Relaxed structures from a DFT study of Mn on In's site at the inversion domain boundary of the type IDB* on (10-10) in InN (P63mc)

They can include metastable forms and reference structures, such as a clean host or a free molecule. Learned potentials proposed many of the starting structures, and made any amorphous part.

A guest at one site (In143MnN144, charge -1, net moment 5 μB), relaxed in r2SCAN:
288
Lattice="10.6427 0 0 0 11.4441 0 0 0 36.9844" pbc="T T T"
In 0.023 0.049 0.983
In 3.524 0.049 0.983
In 7.095 0.022 0.973
N 0.062 3.543 1.008
N 3.485 3.543 1.008
N 7.095 3.565 0.977
In 0.015 5.704 0.981
In 3.532 5.704 0.981
In 7.095 5.734 0.974
N 0 9.312 0.968
N 3.547 9.312 0.968
N 7.095 9.293 0.968
N 5.322 0.711 1.988
N 8.868 0.711 1.988
N 1.774 0.791 1.987
Mn 1.773 2.872 1.987
In 5.292 2.885 1.982
In 8.898 2.885 1.982
N 5.315 6.43 1.985
N 8.875 6.43 1.985
N 1.774 6.453 1.988
In 1.774 8.612 1.987
In 5.315 8.6 1.983
In 8.875 8.6 1.983
In 1.774 0.047 4.006
In 5.318 0.02 4.032
In 8.872 0.02 4.032
N 1.773 3.544 3.96
N 5.322 3.569 4.038
N 8.868 3.569 4.038
In 1.774 5.705 4.015
In 5.319 5.738 4.033
In 8.871 5.738 4.033
N 1.774 9.31 4.036
N 5.32 9.291 4.037
N 8.87 9.291 4.037
In 0.023 2.877 5.014
In 3.524 2.877 5.014
In 7.095 2.87 5.04
In 0.007 8.593 5.04
In 3.54 8.593 5.04
In 7.095 8.593 5.044
N 0 0.707 5.058
N 3.547 0.707 5.058
N 7.095 0.701 5.059
N 0.006 6.426 5.052
N 3.541 6.426 5.052
N 7.095 6.426 5.059
In 0.002 0.014 7.101
In 3.545 0.014 7.101
In 7.095 0.012 7.107
N 0.001 3.567 7.09
N 3.546 3.567 7.09
N 7.095 3.567 7.101
In 0.002 5.731 7.099
In 3.545 5.731 7.099
In 7.095 5.732 7.107
N 0 9.292 7.1
N 3.547 9.292 7.1
N 7.095 9.291 7.102
N 1.774 0.684 8.106
N 5.32 0.683 8.105
N 8.87 0.683 8.105
In 1.774 2.892 8.086
In 5.317 2.89 8.086
In 8.873 2.89 8.086
N 1.774 6.407 8.104
N 5.319 6.406 8.103
N 8.871 6.406 8.103
In 1.774 8.614 8.092
In 5.319 8.613 8.092
In 8.87 8.613 8.092
In 1.774 0.666 10.258
In 5.321 0.666 10.259
In 8.869 0.666 10.259
N 1.774 2.873 10.258
N 5.32 2.873 10.258
N 8.869 2.873 10.258
In 1.774 6.386 10.258
In 5.32 6.385 10.258
In 8.869 6.385 10.258
N 1.774 8.593 10.262
N 5.321 8.593 10.261
N 8.869 8.593 10.261
In 0 3.547 11.245
In 3.547 3.547 11.245
In 7.095 3.547 11.243
In 0 9.27 11.246
In 3.547 9.27 11.246
In 7.095 9.269 11.246
N 0 5.713 11.268
N 3.547 5.713 11.268
N 7.095 5.713 11.267
N 0 11.435 11.268
N 3.547 11.435 11.268
N 7.095 11.435 11.268
In 0 0.696 13.312
In 3.547 0.696 13.312
In 7.095 0.696 13.311
N 0 2.864 13.31
N 3.547 2.864 13.31
N 7.095 2.864 13.309
In 0 6.418 13.312
In 3.547 6.418 13.312
In 7.095 6.418 13.311
N 0 8.586 13.311
N 3.547 8.586 13.311
N 7.095 8.586 13.31
N 1.774 0.002 14.336
N 5.321 0.002 14.336
N 8.869 0.002 14.336
In 1.774 3.552 14.327
In 5.321 3.552 14.327
In 8.868 3.552 14.327
N 1.774 5.724 14.336
N 5.321 5.724 14.335
N 8.869 5.724 14.335
In 1.774 9.275 14.328
In 5.321 9.274 14.328
In 8.869 9.274 14.328
In 1.774 0.694 16.382
In 5.321 0.694 16.381
In 8.869 0.694 16.381
N 1.774 2.865 16.383
N 5.321 2.865 16.383
N 8.869 2.865 16.383
In 1.774 6.416 16.382
In 5.321 6.416 16.381
In 8.869 6.416 16.381
N 1.774 8.587 16.383
N 5.321 8.587 16.383
N 8.869 8.587 16.383
N 0 0.004 17.409
N 3.547 0.004 17.409
N 7.095 0.004 17.409
In 0 3.555 17.405
In 3.547 3.555 17.405
In 7.095 3.555 17.405
N 0 5.726 17.409
N 3.547 5.726 17.409
N 7.095 5.726 17.409
In 0 9.277 17.405
In 3.547 9.277 17.405
In 7.095 9.277 17.405
In 0 0.694 19.457
In 3.547 0.694 19.457
In 7.095 0.694 19.457
N 0 2.865 19.456
N 3.547 2.865 19.456
N 7.095 2.865 19.456
In 0 6.416 19.457
In 3.547 6.416 19.457
In 7.095 6.416 19.457
N 0 8.587 19.456
N 3.547 8.587 19.456
N 7.095 8.587 19.456
N 1.774 0.004 20.482
N 5.321 0.004 20.482
N 8.869 0.004 20.482
In 1.774 3.555 20.48
In 5.321 3.555 20.48
In 8.869 3.555 20.48
N 1.774 5.726 20.482
N 5.321 5.726 20.482
N 8.869 5.726 20.482
In 1.774 9.277 20.48
In 5.321 9.277 20.48
In 8.869 9.277 20.48
In 1.774 0.691 22.534
In 5.321 0.691 22.534
In 8.869 0.691 22.534
N 1.774 2.863 22.529
N 5.321 2.863 22.529
N 8.869 2.863 22.529
In 1.774 6.413 22.534
In 5.321 6.413 22.534
In 8.869 6.413 22.534
N 1.774 8.585 22.529
N 5.321 8.585 22.529
N 8.869 8.585 22.529
In 0 9.279 23.55
In 3.547 9.279 23.55
In 7.095 9.279 23.55
N 0 0.002 23.555
N 3.547 0.002 23.555
N 7.095 0.002 23.555
In 0 3.557 23.55
In 3.547 3.557 23.55
In 7.095 3.557 23.55
N 0 5.725 23.555
N 3.547 5.725 23.555
N 7.095 5.725 23.555
In 0 0.686 25.616
In 3.547 0.686 25.616
In 7.095 0.686 25.616
N 0 2.852 25.597
N 3.548 2.852 25.597
N 7.095 2.851 25.597
In 0 6.407 25.617
In 3.548 6.407 25.617
In 7.095 6.407 25.617
N 0 8.573 25.596
N 3.547 8.573 25.596
N 7.095 8.573 25.596
N 1.774 0.01 26.604
N 5.321 0.01 26.604
N 8.869 0.01 26.604
In 1.774 3.524 26.604
In 5.321 3.524 26.605
In 8.868 3.524 26.605
N 1.774 5.732 26.605
N 5.321 5.732 26.606
N 8.869 5.732 26.606
In 1.774 9.247 26.603
In 5.321 9.247 26.603
In 8.869 9.247 26.603
In 1.774 0.028 28.771
In 5.322 0.028 28.772
In 8.868 0.028 28.772
N 1.774 3.542 28.76
N 5.322 3.542 28.761
N 8.868 3.542 28.761
In 1.774 5.749 28.773
In 5.322 5.749 28.773
In 8.868 5.749 28.773
N 1.774 9.264 28.76
N 5.322 9.264 28.76
N 8.868 9.264 28.76
N 0 0.704 29.766
N 3.547 0.704 29.766
N 7.095 0.704 29.767
In 0 2.869 29.761
In 3.548 2.869 29.761
In 7.095 2.869 29.764
N 0 6.426 29.767
N 3.548 6.426 29.767
N 7.095 6.425 29.77
In 0 8.591 29.759
In 3.547 8.591 29.759
In 7.095 8.591 29.76
In 0 0.005 31.825
In 3.548 0.005 31.825
In 7.095 0.005 31.826
N 0 3.558 31.81
N 3.547 3.558 31.81
N 7.095 3.557 31.815
In 0 5.725 31.826
In 3.547 5.725 31.826
In 7.095 5.725 31.829
N 0 9.281 31.808
N 3.548 9.281 31.808
N 7.095 9.28 31.81
N 1.774 0.701 32.832
N 5.321 0.701 32.833
N 8.869 0.701 32.833
In 1.774 2.873 32.846
In 5.318 2.873 32.848
In 8.871 2.873 32.848
N 1.774 6.424 32.833
N 5.32 6.422 32.837
N 8.87 6.422 32.837
In 1.774 8.595 32.84
In 5.32 8.594 32.841
In 8.869 8.594 32.841
In 1.774 0.017 34.892
In 5.318 0.017 34.894
In 8.872 0.017 34.894
N 1.774 3.568 34.882
N 5.314 3.562 34.891
N 8.876 3.562 34.891
In 1.774 5.736 34.893
In 5.317 5.732 34.897
In 8.873 5.732 34.897
N 1.774 9.288 34.881
N 5.32 9.288 34.882
N 8.87 9.288 34.882
N 0 0.711 35.902
N 3.547 0.711 35.902
N 7.095 0.707 35.902
In 0.013 2.884 35.946
In 3.534 2.884 35.946
In 7.095 2.88 35.917
N 0.002 6.428 35.913
N 3.545 6.428 35.913
N 7.095 6.429 35.905
In 0.001 8.6 35.917
In 3.546 8.6 35.917
In 7.095 8.599 35.909

A guest at one site (In143MnN144, charge -1, net moment 5 μB), relaxed in r2SCAN:
288
Lattice="10.6427 0 0 0 11.4441 0 0 0 36.9844" pbc="T T T"
In 0 0.004 0.977
In 3.548 0.004 0.977
In 7.095 0.004 0.977
N 0 3.554 0.971
N 3.548 3.554 0.971
N 7.095 3.553 0.976
In 0 5.724 0.98
In 3.548 5.724 0.98
In 7.095 5.724 0.983
N 0 9.277 0.969
N 3.548 9.277 0.969
N 7.095 9.276 0.971
N 1.774 0.693 1.991
N 5.322 0.694 1.992
N 8.869 0.694 1.992
In 1.774 2.864 2.006
In 5.319 2.865 2.01
In 8.872 2.865 2.01
N 1.774 6.417 1.995
N 5.321 6.415 1.999
N 8.87 6.415 1.999
In 1.774 8.587 2.001
In 5.321 8.585 2.001
In 8.87 8.585 2.001
N 1.774 3.559 4.042
N 1.774 9.278 4.043
N 5.319 9.279 4.043
N 8.871 9.279 4.043
In 1.774 0.008 4.051
In 5.319 0.009 4.051
In 8.872 0.009 4.051
N 5.314 3.554 4.053
N 8.876 3.554 4.053
In 1.774 5.728 4.054
In 5.317 5.724 4.059
In 8.874 5.724 4.059
N 0 0.7 5.058
N 3.548 0.7 5.058
N 7.095 0.696 5.062
In 0.015 2.871 5.1
In 3.533 2.871 5.1
In 7.095 2.865 5.071
N 0.002 6.414 5.078
N 3.546 6.414 5.078
N 7.095 6.417 5.067
In 0.002 8.581 5.07
In 3.546 8.581 5.07
In 7.095 8.584 5.062
In 0.013 0.038 7.127
In 3.535 0.038 7.127
In 7.095 0.013 7.124
N 7.095 3.563 7.118
In 0.021 5.685 7.138
In 3.527 5.685 7.138
In 7.095 5.726 7.129
N -0.001 9.312 7.105
N 3.548 9.312 7.105
N 7.095 9.289 7.108
N 0.074 3.529 7.151
N 3.474 3.529 7.151
N 5.323 0.689 8.107
N 8.867 0.689 8.107
N 1.774 0.754 8.089
Mn 1.774 2.853 8.12
In 5.29 2.9 8.097
In 8.9 2.9 8.097
N 1.774 6.444 8.101
N 5.312 6.404 8.106
N 8.879 6.404 8.106
In 1.774 8.634 8.103
In 5.314 8.612 8.098
In 8.876 8.612 8.098
In 1.774 0.714 10.234
N 1.774 2.908 10.187
In 5.321 0.677 10.263
In 8.869 0.677 10.263
N 5.321 2.881 10.265
N 8.869 2.881 10.265
In 1.774 6.386 10.253
In 5.318 6.391 10.264
In 8.872 6.391 10.264
N 1.774 8.596 10.267
N 5.319 8.599 10.263
N 8.871 8.599 10.263
In 0.021 3.548 11.223
In 3.527 3.548 11.223
In 7.095 3.555 11.243
In 0.005 9.286 11.243
In 3.543 9.286 11.243
In 7.095 9.276 11.245
N 0.008 0.006 11.258
N 3.54 0.006 11.258
N 0.002 5.716 11.267
N 3.546 5.716 11.267
N 7.095 5.721 11.269
N 7.095 11.44 11.268
In 0.003 0.706 13.302
In 3.545 0.706 13.302
In 7.095 0.704 13.31
N 0.002 2.873 13.301
N 3.545 2.873 13.301
N 7.095 2.871 13.31
In 0.001 6.424 13.306
In 3.546 6.424 13.306
In 7.095 6.425 13.311
N 0 8.594 13.308
N 3.548 8.594 13.308
N 7.095 8.593 13.31
N 1.774 0.009 14.332
N 5.319 0.01 14.331
N 8.872 0.01 14.331
In 1.774 3.56 14.319
In 5.318 3.559 14.318
In 8.873 3.559 14.318
N 1.774 5.732 14.334
N 5.32 5.731 14.333
N 8.87 5.731 14.333
In 1.774 9.282 14.323
In 5.32 9.282 14.323
In 8.87 9.282 14.323
In 1.774 0.702 16.374
In 5.32 0.702 16.374
In 8.87 0.702 16.374
N 1.774 2.872 16.379
N 5.321 2.872 16.378
N 8.87 2.872 16.378
In 1.774 6.423 16.376
In 5.321 6.423 16.376
In 8.87 6.423 16.376
N 1.774 8.594 16.381
N 5.321 8.594 16.381
N 8.869 8.594 16.381
N 0 0.011 17.406
N 3.547 0.011 17.406
N 7.095 0.011 17.404
In 0 3.561 17.398
In 3.547 3.561 17.398
In 7.095 3.561 17.396
N 0 5.732 17.407
N 3.548 5.732 17.407
N 7.095 5.732 17.406
In 0 9.284 17.399
In 3.548 9.284 17.399
In 7.095 9.284 17.399
In 0 0.7 19.45
In 3.548 0.7 19.45
In 7.095 0.7 19.449
N 0 2.871 19.453
N 3.548 2.871 19.453
N 7.095 2.871 19.452
In 0 6.422 19.451
In 3.548 6.422 19.451
In 7.095 6.422 19.45
N 0 8.593 19.454
N 3.548 8.593 19.454
N 7.095 8.593 19.453
N 1.774 0.01 20.479
N 5.322 0.01 20.479
N 8.869 0.01 20.479
In 1.774 3.561 20.473
In 5.322 3.561 20.473
In 8.869 3.561 20.473
N 1.774 5.732 20.48
N 5.322 5.732 20.48
N 8.869 5.732 20.48
In 1.774 9.283 20.474
In 5.322 9.283 20.473
In 8.869 9.283 20.473
In 1.774 0.697 22.527
In 5.322 0.697 22.527
In 8.869 0.697 22.527
N 1.774 2.869 22.526
N 5.322 2.869 22.526
N 8.869 2.869 22.526
In 1.774 6.419 22.528
In 5.322 6.419 22.528
In 8.869 6.419 22.528
N 1.774 8.591 22.527
N 5.322 8.591 22.526
N 8.869 8.591 22.526
In 0 3.562 23.543
In 3.548 3.562 23.543
In 7.095 3.562 23.542
In 0 9.284 23.543
In 3.548 9.284 23.543
In 7.095 9.284 23.543
N 0 0.008 23.553
N 3.548 0.008 23.553
N 7.095 0.008 23.553
N 0 5.73 23.553
N 3.548 5.73 23.553
N 7.095 5.73 23.553
In 0 0.691 25.61
In 3.548 0.691 25.61
In 7.095 0.691 25.61
N 0 2.857 25.594
N 3.548 2.857 25.594
N 7.095 2.857 25.594
In 0 6.413 25.61
In 3.548 6.413 25.61
In 7.095 6.413 25.61
N 0 8.579 25.594
N 3.548 8.579 25.594
N 7.095 8.579 25.594
N 1.774 0.016 26.603
N 5.321 0.016 26.603
N 8.869 0.016 26.603
In 1.774 3.53 26.596
In 5.321 3.53 26.596
In 8.869 3.53 26.596
N 1.774 5.738 26.604
N 5.321 5.738 26.603
N 8.869 5.738 26.603
In 1.774 9.252 26.596
In 5.321 9.252 26.596
In 8.869 9.252 26.596
In 1.774 0.03 28.766
In 5.321 0.03 28.766
In 8.869 0.03 28.766
N 1.774 3.544 28.757
N 5.321 3.544 28.757
N 8.869 3.544 28.757
In 1.774 5.752 28.766
In 5.321 5.752 28.766
In 8.869 5.752 28.766
N 1.774 9.266 28.757
N 5.321 9.266 28.757
N 8.869 9.266 28.757
N 0 0.704 29.766
N 3.548 0.704 29.766
N 7.095 0.704 29.766
In 0 2.869 29.753
In 3.548 2.869 29.753
In 7.095 2.869 29.753
N 0 6.426 29.767
N 3.548 6.426 29.767
N 7.095 6.426 29.767
In 0 8.591 29.752
In 3.548 8.591 29.752
In 7.095 8.591 29.752
In 0 -0.001 31.819
In 3.548 -0.001 31.819
In 7.095 -0.001 31.819
N 0 3.553 31.808
N 3.548 3.553 31.808
N 7.095 3.553 31.808
In 0 5.721 31.82
In 3.548 5.721 31.82
In 7.095 5.721 31.82
N 0 9.275 31.807
N 3.548 9.275 31.807
N 7.095 9.275 31.807
N 1.774 0.694 32.833
N 5.322 0.694 32.833
N 8.869 0.694 32.833
In 1.774 2.865 32.835
In 5.322 2.865 32.836
In 8.869 2.865 32.836
N 1.774 6.415 32.834
N 5.322 6.415 32.835
N 8.869 6.415 32.835
In 1.774 8.587 32.834
In 5.322 8.587 32.835
In 8.869 8.587 32.835
In 1.774 0.002 34.888
In 5.322 0.002 34.888
In 8.869 0.002 34.888
N 1.774 3.553 34.881
N 5.322 3.553 34.882
N 8.868 3.553 34.882
In 1.774 5.724 34.889
In 5.322 5.724 34.89
In 8.868 5.724 34.89
N 1.774 9.275 34.88
N 5.322 9.275 34.881
N 8.869 9.275 34.881
N 0 0.693 35.905
N 3.548 0.693 35.905
N 7.095 0.693 35.905
In 0 2.864 35.913
In 3.548 2.864 35.913
In 7.095 2.864 35.916
N 0 6.414 35.907
N 3.548 6.414 35.907
N 7.095 6.414 35.91
In 0 8.586 35.911
In 3.548 8.586 35.911
In 7.095 8.585 35.913

A guest at one site (In143MnN144, charge -1, net moment 5 μB), relaxed in r2SCAN:
288
Lattice="10.6427 0 0 0 11.4441 0 0 0 36.9844" pbc="T T T"
In 0 0.016 0.987
In 3.543 0.015 0.987
In 7.101 0.015 0.987
N 0 3.567 0.97
N 3.546 3.565 0.971
N 7.098 3.565 0.971
In 0 5.738 0.978
In 3.546 5.737 0.979
In 7.097 5.737 0.979
N 0 9.289 0.971
N 3.546 9.287 0.973
N 7.097 9.287 0.973
N 1.771 0.704 2.01
N 5.322 0.704 1.996
N 8.872 0.704 2.011
In 1.772 2.874 2.004
In 5.322 2.874 1.997
In 8.872 2.874 2.004
N 1.773 6.43 1.995
N 5.322 6.428 1.992
N 8.87 6.43 1.995
In 1.772 8.602 2.007
In 5.322 8.598 2
In 8.872 8.602 2.007
N 1.769 3.571 4.046
N 5.322 3.57 4.039
N 8.875 3.571 4.046
In 5.322 5.741 4.049
N 1.773 9.296 4.047
N 5.322 9.288 4.044
N 8.871 9.296 4.047
In 1.75 0.025 4.083
In 5.322 0.015 4.053
In 8.893 0.025 4.083
In 1.767 5.743 4.053
In 8.877 5.743 4.053
N 3.549 0.707 5.064
N 7.094 0.707 5.064
In 0 2.845 5.071
In 3.547 2.873 5.056
In 7.097 2.873 5.056
N 3.547 6.428 5.064
N 7.096 6.428 5.064
N 0 6.452 5.067
In 0 8.629 5.095
In 3.545 8.597 5.065
In 7.099 8.597 5.065
N 0 0.686 5.155
Mn 0 0.013 7.124
In 3.523 0.02 7.124
In 7.12 0.02 7.124
N 0 3.596 7.101
N 3.54 3.57 7.107
N 7.103 3.57 7.107
In 0 5.75 7.12
In 3.539 5.737 7.122
In 7.104 5.737 7.122
N 3.55 9.298 7.111
N 7.094 9.298 7.111
N 0 9.398 7.118
N 1.7 0.643 8.062
N 8.943 0.642 8.062
N 5.322 0.685 8.099
In 1.757 2.849 8.075
In 8.887 2.849 8.075
In 5.322 2.89 8.094
N 1.772 6.44 8.101
N 5.322 6.407 8.105
N 8.871 6.441 8.101
In 5.322 8.618 8.103
In 1.752 8.659 8.099
In 8.891 8.659 8.099
In 1.765 0.638 10.224
In 8.878 0.638 10.224
N 1.771 2.851 10.245
N 8.872 2.851 10.245
In 5.322 0.663 10.255
N 5.322 2.872 10.26
In 1.773 6.396 10.254
In 5.322 6.38 10.262
In 8.87 6.396 10.254
N 1.773 8.6 10.267
N 5.322 8.586 10.268
N 8.87 8.6 10.267
In 0 3.536 11.229
In 3.538 3.538 11.234
In 7.105 3.538 11.234
In 3.549 9.269 11.25
In 7.094 9.269 11.25
N 0 5.706 11.258
N 3.543 5.706 11.262
N 7.1 5.706 11.262
In 0 9.271 11.255
N 0 11.432 11.266
N 3.544 11.433 11.257
N 7.099 11.433 11.257
In 0 0.695 13.303
In 3.544 0.692 13.301
In 7.098 0.692 13.301
N 0 2.863 13.301
N 3.546 2.86 13.302
N 7.097 2.86 13.302
In 0 6.409 13.304
In 3.547 6.412 13.306
In 7.096 6.412 13.306
N 0 8.577 13.315
N 3.548 8.58 13.312
N 7.095 8.58 13.312
N 5.321 0 14.326
In 1.773 3.548 14.32
In 5.321 3.547 14.317
In 8.87 3.548 14.32
N 1.774 5.719 14.332
N 5.321 5.719 14.33
N 8.869 5.719 14.332
In 1.774 9.271 14.326
In 5.321 9.272 14.325
In 8.869 9.271 14.326
N 1.773 11.443 14.331
N 8.87 11.443 14.331
In 1.774 0.691 16.374
In 5.321 0.691 16.371
In 8.869 0.691 16.374
N 1.773 2.862 16.378
N 5.321 2.862 16.376
N 8.869 2.862 16.378
In 1.774 6.413 16.376
In 5.321 6.413 16.374
In 8.869 6.413 16.376
N 1.774 8.584 16.383
N 5.321 8.584 16.382
N 8.869 8.584 16.383
N 0 0.002 17.405
N 3.548 0.002 17.404
N 7.094 0.002 17.404
In 0 3.552 17.398
In 3.548 3.552 17.397
In 7.095 3.552 17.397
N 0 5.723 17.406
N 3.548 5.723 17.405
N 7.095 5.723 17.405
In 0 9.275 17.401
In 3.548 9.275 17.401
In 7.095 9.275 17.401
In 3.548 0.693 19.449
In 7.095 0.693 19.449
In 0 0.693 19.45
N 0 2.864 19.453
N 3.548 2.864 19.452
N 7.095 2.864 19.452
In 0 6.415 19.451
In 3.548 6.414 19.45
In 7.095 6.414 19.45
N 0 8.586 19.455
N 3.548 8.586 19.455
N 7.095 8.586 19.455
N 1.774 0.004 20.479
N 5.321 0.004 20.479
N 8.868 0.004 20.479
In 1.774 3.555 20.473
In 5.321 3.555 20.473
In 8.868 3.555 20.473
N 1.774 5.726 20.479
N 5.321 5.726 20.479
N 8.869 5.726 20.479
In 1.774 9.277 20.475
In 5.321 9.277 20.475
In 8.869 9.277 20.475
In 1.774 0.692 22.528
In 5.321 0.692 22.528
In 8.869 0.692 22.528
N 1.774 2.864 22.526
N 5.321 2.864 22.526
N 8.869 2.864 22.526
In 1.774 6.414 22.528
In 5.321 6.414 22.528
In 8.869 6.414 22.528
N 1.774 8.586 22.528
N 5.321 8.586 22.528
N 8.869 8.586 22.528
In 0 3.559 23.543
In 3.547 3.559 23.543
In 7.095 3.559 23.543
In 0 9.281 23.544
In 3.547 9.281 23.544
In 7.095 9.281 23.544
N 0 0.005 23.553
N 3.547 0.005 23.553
N 7.095 0.005 23.553
N 0 5.727 23.553
N 3.547 5.727 23.553
N 7.095 5.727 23.553
In 0 0.69 25.611
In 3.547 0.69 25.611
In 7.095 0.69 25.611
N 0 2.855 25.594
N 3.547 2.855 25.594
N 7.095 2.855 25.594
In 0 6.412 25.61
In 3.547 6.412 25.61
In 7.095 6.412 25.61
N 0 8.577 25.595
N 3.547 8.577 25.595
N 7.095 8.577 25.595
N 1.774 0.015 26.604
N 5.321 0.015 26.604
N 8.869 0.015 26.604
In 1.774 3.529 26.598
In 5.321 3.529 26.598
In 8.869 3.529 26.598
N 1.774 5.737 26.603
N 5.321 5.737 26.603
N 8.869 5.737 26.603
In 1.774 9.252 26.598
In 5.321 9.252 26.598
In 8.869 9.252 26.598
In 1.774 0.032 28.767
In 5.321 0.032 28.767
In 8.869 0.032 28.767
N 1.774 3.546 28.758
N 5.321 3.546 28.758
N 8.869 3.546 28.758
In 1.774 5.754 28.766
In 5.321 5.754 28.766
In 8.869 5.754 28.766
N 1.774 9.269 28.759
N 5.321 9.269 28.759
N 8.869 9.269 28.759
N 0 0.707 29.767
N 3.548 0.707 29.768
N 7.095 0.707 29.768
In 0 2.872 29.754
In 3.548 2.872 29.754
In 7.095 2.872 29.754
N 0 6.429 29.766
N 3.548 6.429 29.766
N 7.095 6.429 29.766
In 0 8.595 29.754
In 3.548 8.595 29.755
In 7.095 8.595 29.755
In 0 0.005 31.822
In 3.548 0.005 31.822
In 7.095 0.005 31.822
N 0 3.559 31.808
N 3.548 3.559 31.809
N 7.095 3.559 31.809
In 0 5.727 31.82
In 3.548 5.727 31.821
In 7.095 5.727 31.821
N 0 9.281 31.808
N 3.548 9.281 31.809
N 7.095 9.281 31.809
N 1.774 0.7 32.836
N 5.321 0.699 32.838
N 8.869 0.7 32.836
In 1.774 2.872 32.836
In 5.321 2.871 32.837
In 8.869 2.872 32.836
N 1.774 6.422 32.833
N 5.321 6.422 32.834
N 8.869 6.422 32.833
In 1.774 8.594 32.837
In 5.321 8.594 32.838
In 8.869 8.594 32.837
In 1.774 0.011 34.892
In 5.322 0.011 34.895
In 8.87 0.011 34.892
N 1.774 3.562 34.881
N 5.322 3.561 34.883
N 8.869 3.562 34.881
In 1.774 5.733 34.889
In 5.322 5.732 34.89
In 8.869 5.733 34.889
N 1.774 9.284 34.882
N 5.322 9.284 34.883
N 8.869 9.284 34.882
N 0 0.702 35.911
N 3.546 0.701 35.912
N 7.097 0.701 35.912
In 0 2.873 35.913
In 3.547 2.872 35.913
In 7.096 2.872 35.913
N 0 6.425 35.906
N 3.547 6.425 35.907
N 7.096 6.425 35.907
In 0 8.596 35.914
In 3.547 8.596 35.914
In 7.096 8.596 35.914
